Relaxed crystal structures

CaCO3 (R32), relaxed in HSE06:
{"group": "R32", "cell": {"a": 4.943, "c": 8.903}, "sites": [["Ca", "3a", 0, 0, 0], ["C", "3b", 0, 0, 0.5], ["O", "9e", 0.2589, 0, 0.5]]}

MgCO3 (R32), relaxed in HSE06:
{"group": "R32", "cell": {"a": 4.587, "c": 8.003}, "sites": [["Mg", "3a", 0, 0, 0], ["C", "3b", 0, 0, 0.5], ["O", "9e", 0.2784, 0, 0.5]]}

CaCO3 (R3m), relaxed in HSE06:
{"group": "R3m", "cell": {"a": 4.967, "c": 8.152}, "sites": [["Ca", "3a", 0, 0, 0], ["C", "3a", 0, 0, 0.4541], ["O", "9b", 0.1482, -0.1482, 0.4495]]}

CaCO3 (P3221), relaxed in HSE06:
{"group": "P3_221", "cell": {"a": 4.87, "c": 8.883}, "sites": [["Ca", "3a", 0.6969, 0, "2/3"], ["C", "3b", 0.6152, 0, "1/6"], ["O", "3b", 0.8766, 0, "1/6"], ["O", "6c", 0.6031, 0.2485, 0.2036]]}

CaZn(CO3)2 (R32), relaxed in HSE06:
{"group": "R32", "cell": {"a": 4.771, "c": 16.807}, "sites": [["Ca", "3a", 0, 0, 0], ["Zn", "3b", 0, 0, 0.5], ["C", "6c", 0, 0, 0.2441], ["O", "18f", 0.2484, -0.0356, 0.2456]]}
